Relaxed point defects in K2SnP2 (Ibam)

Each is one defect in a periodic cell, named by the atoms that it adds and removes. Nearby atoms may have rearranged, and its site needn't be the most stable one. Unless it was free, the lattice is the bulk crystal's, which may come from another functional.

One interstitial Br atom (BrK20P20Sn10, charge -1), relaxed in r2SCAN+rVV10:
51
Lattice="3.5375 -6.5359 10.0077 3.5375 6.5359 10.0077 -10.6126 -6.5359 3.3359" pbc="T T T"
Sn 0.083 0.036 1.676
K -2.669 -1.95 3.135
K -6.257 -4.64 3.98
Sn 0.082 -0.111 4.937
P -1.239 -1.593 6.464
P -9.044 -7.78 6.582
P 1.462 1.145 6.638
K -1.16 -4.725 6.697
K -4.633 -1.771 6.699
P -4.729 -5.112 6.76
K -8.129 -4.527 6.925
Sn 0.13 -0.362 8.221
Sn -3.506 -6.607 8.4
P -1.225 1.135 9.622
K -8.021 -8.671 9.877
K 2.409 1.789 9.915
K 1.175 -4.676 10.02
K -2.448 -2.029 10.014
P -5.731 -1.336 9.976
P -4.902 -7.839 10.091
P -2.069 -5.325 10.051
K -5.905 -4.632 10.116
P 1.391 -1.506 10.095
P 2.425 5.038 10.079
Sn -0.058 0.04 11.57
Sn -3.445 -6.609 11.784
K 2.396 -1.918 13.25
P -5.837 -11.611 13.297
P -4.884 -5.065 13.272
P -1.423 -1.24 13.309
P 1.365 1.307 13.264
K -5.922 -8.36 13.444
P 2.245 -5.21 13.372
K -1.063 -4.539 13.368
K -4.643 -1.887 13.359
K 4.511 2.093 13.43
P -2.284 -7.717 13.732
Sn 0.005 0.045 14.96
Sn -3.637 -6.222 15.143
K 4.661 -2.077 16.384
P 1.234 -1.447 16.594
P -4.966 -7.72 16.734
K 1.128 -4.778 16.682
K -2.348 -1.816 16.655
P 5.536 1.199 16.81
P -2.29 -4.951 16.89
Sn -3.591 -6.439 18.428
K 2.905 -1.77 19.278
K -0.811 -4.576 20.224
Br 1.822 -3.206 21.608
Sn -3.536 -6.588 21.696

One interstitial Br atom (BrK20P20Sn10, charge +1), loosely relaxed in r2SCAN+rVV10:
51
Lattice="3.5375 -6.5359 10.0077 3.5375 6.5359 10.0077 -10.6126 -6.5359 3.3359" pbc="T T T"
Sn 0.002 -0.156 1.886
K -5.598 -4.449 3.381
K -2.446 -1.951 3.558
Br -8.564 -5.257 3.815
Sn 0.048 0.094 5.103
P -4.764 -5.145 6.687
K -4.646 -1.891 6.688
P -1.38 -1.234 6.678
P -9.231 -7.924 6.817
K -1.218 -4.496 6.759
P 1.431 1.347 6.769
K -7.976 -4.621 6.904
Sn -3.491 -6.542 8.361
Sn 0.026 -0.003 8.398
K -8.106 -8.389 9.927
P -4.783 -7.948 10.001
P -2.221 -5.139 10.035
P -5.747 -1.388 9.967
P 1.296 -1.42 10.049
P -1.274 1.4 10.04
K 2.478 1.812 10.047
K -5.901 -4.647 10.074
K -2.427 -1.898 10.066
P 2.38 5.063 10.15
K 0.939 -4.676 10.29
P -7.42 -10.941 11.404
Sn -3.497 -6.558 11.68
Sn 0.012 -0.008 11.698
K -5.973 -8.596 13.236
K 2.489 -1.84 13.218
P -4.918 -5.255 13.325
P 2.34 -5.094 13.331
K 4.596 1.895 13.299
P -2.093 -7.805 13.371
K -4.552 -2.012 13.357
P -1.302 -1.366 13.374
P 1.355 1.362 13.351
K -1.044 -4.601 13.453
Sn -3.543 -6.532 14.997
Sn 0.061 -0.027 15.033
K 4.489 -2.063 16.327
P -4.845 -7.94 16.645
P 5.403 1.152 16.571
P -2.247 -5.125 16.676
K -2.38 -1.883 16.703
P 1.36 -1.383 16.7
K 1.012 -4.594 16.885
Sn -3.548 -6.537 18.289
K 2.541 -1.878 19.974
K -0.983 -4.692 20.096
Sn -3.736 -6.802 21.578

One interstitial Br atom (BrK20P20Sn10, charge +3), relaxed in r2SCAN+rVV10:
51
Lattice="3.5375 -6.5359 10.0077 3.5375 6.5359 10.0077 -10.6126 -6.5359 3.3359" pbc="T T T"
Sn -0.157 -0.208 1.877
K -5.879 -4.62 3.469
K -2.593 -2.028 3.575
Sn 0.02 -0.108 5.088
K -1.161 -4.742 6.643
P -9.313 -8.029 6.689
P -5.032 -5.39 6.749
P -1.29 -1.501 6.699
P 1.364 1.231 6.715
K -8.218 -4.71 6.753
K -4.559 -2.136 6.875
Sn -3.59 -6.663 8.364
Sn 0.012 -0.119 8.392
P -2.23 -5.079 9.843
K -6.122 -4.63 9.864
P -5.756 -1.424 10.044
P -1.299 1.33 9.976
K 2.38 1.887 9.967
K -8.173 -8.569 10.142
K 0.998 -4.66 10.097
K -2.427 -1.915 10.11
P 1.305 -1.435 10.1
P 2.186 5.158 10.069
P -4.896 -7.761 10.376
P -3.613 -8.962 11.739
Sn -3.558 -5.966 11.697
Sn -0.049 -0.014 11.707
P -2.263 -7.759 13.05
K 2.344 -1.946 13.274
K -4.677 -1.83 13.341
P -1.444 -1.382 13.324
K 4.473 1.807 13.336
P 2.216 -5.228 13.416
K -6.136 -8.286 13.547
P -4.895 -5.016 13.532
P 1.229 1.298 13.455
Br -5.631 -11.596 13.567
K -0.982 -4.54 13.582
Sn -3.542 -6.591 15.02
Sn -0.106 -0.138 15.057
K 4.355 -2.141 16.289
K -2.53 -2.125 16.562
P 5.663 1.242 16.632
P -4.873 -7.973 16.67
P -2.062 -5.376 16.669
P 1.199 -1.538 16.716
K 1.141 -4.771 16.822
Sn -3.518 -6.608 18.284
K 2.506 -1.932 19.877
K -1.059 -4.753 19.98
Sn -3.873 -6.876 21.461

One interstitial Br atom (BrK20P20Sn10, atomic moments summing to 0.6 μB), relaxed in r2SCAN+rVV10:
51
Lattice="3.5375 -6.5359 10.0077 3.5375 6.5359 10.0077 -10.6126 -6.5359 3.3359" pbc="T T T"
Sn -0.052 0.055 1.796
K -5.337 -4.314 3.37
Br -8.209 -5.05 3.468
K -2.35 -1.95 3.476
Sn 0.014 0.058 5.082
P -4.764 -5.159 6.681
K -8.003 -4.69 6.696
K -4.635 -1.884 6.698
P -1.363 -1.297 6.719
P 1.451 1.281 6.745
P -9.318 -7.901 6.751
K -1.224 -4.525 6.765
Sn -3.502 -6.542 8.37
Sn 0.053 -0.042 8.398
K -8.134 -8.44 9.859
P -4.783 -7.931 10.032
P -2.243 -5.112 10.023
P -5.782 -1.394 10.012
P -1.242 1.373 10.042
K 2.487 1.806 10.033
K -5.921 -4.641 10.062
K -2.458 -1.875 10.098
P 1.332 -1.441 10.068
P 2.24 5.022 10.165
K 0.915 -4.675 10.337
P -7.477 -10.97 11.388
Sn -3.489 -6.518 11.698
Sn 0.045 -0.035 11.706
K -5.952 -8.606 13.208
K 2.503 -1.92 13.248
P -4.883 -5.191 13.349
K 4.626 1.915 13.312
P -2.037 -7.719 13.376
P -1.304 -1.357 13.381
P 1.419 1.304 13.374
P 2.118 -5.144 13.504
K -1.106 -4.55 13.502
K -4.612 -1.861 13.462
Sn -3.541 -6.527 15.013
Sn 0.074 -0.061 15.045
K 4.501 -2.129 16.387
P -4.827 -7.979 16.635
P 5.36 1.107 16.565
P -2.274 -5.127 16.726
K -2.424 -1.873 16.73
P 1.345 -1.416 16.733
K 1.009 -4.652 16.834
Sn -3.574 -6.571 18.321
K 2.5 -1.891 19.953
K -0.97 -4.707 20.176
Sn -3.8 -6.835 21.65

One interstitial Br atom (BrK20P20Sn10, charge +2, atomic moments summing to 0.5 μB), relaxed in r2SCAN+rVV10:
51
Lattice="3.5375 -6.5359 10.0077 3.5375 6.5359 10.0077 -10.6126 -6.5359 3.3359" pbc="T T T"
Sn -0.214 -0.238 1.866
K -5.874 -4.603 3.528
K -2.605 -2.054 3.592
Sn -0.015 -0.13 5.103
K -1.194 -4.745 6.611
P -9.357 -8.039 6.704
P -5.038 -5.417 6.747
P -1.315 -1.513 6.737
P 1.34 1.219 6.726
K -8.229 -4.705 6.918
K -4.605 -2.138 6.898
Sn -3.581 -6.68 8.354
Sn 0.02 -0.139 8.408
P -2.219 -5.074 9.811
K -6.13 -4.664 9.892
P -5.836 -1.489 9.94
P -1.28 1.328 9.983
K 2.378 1.917 9.995
P 2.239 5.191 9.974
K -8.206 -8.639 10.096
K 1.017 -4.676 10.052
K -2.493 -1.897 10.083
P 1.325 -1.441 10.118
P -4.87 -7.788 10.362
P -3.535 -8.979 11.688
Sn -3.534 -5.965 11.671
Sn -0.056 -0.035 11.715
P -2.246 -7.743 13.024
K 2.398 -1.98 13.318
K -4.762 -1.775 13.277
P -1.49 -1.379 13.32
K 4.47 1.792 13.333
P 2.158 -5.28 13.445
K -6.106 -8.279 13.477
P -4.872 -4.99 13.49
P 1.223 1.269 13.462
K -1.003 -4.527 13.596
Br -5.514 -11.462 13.889
Sn -3.55 -6.595 14.997
Sn -0.117 -0.172 15.055
K -2.581 -2.137 16.544
K 4.517 -2.062 16.5
P 5.528 1.209 16.474
P -4.893 -7.998 16.593
P -2.082 -5.385 16.642
P 1.219 -1.554 16.709
K 1.143 -4.778 16.816
Sn -3.57 -6.636 18.258
K -1.029 -4.786 19.936
K 2.576 -1.919 19.861
Sn -3.664 -6.558 21.491
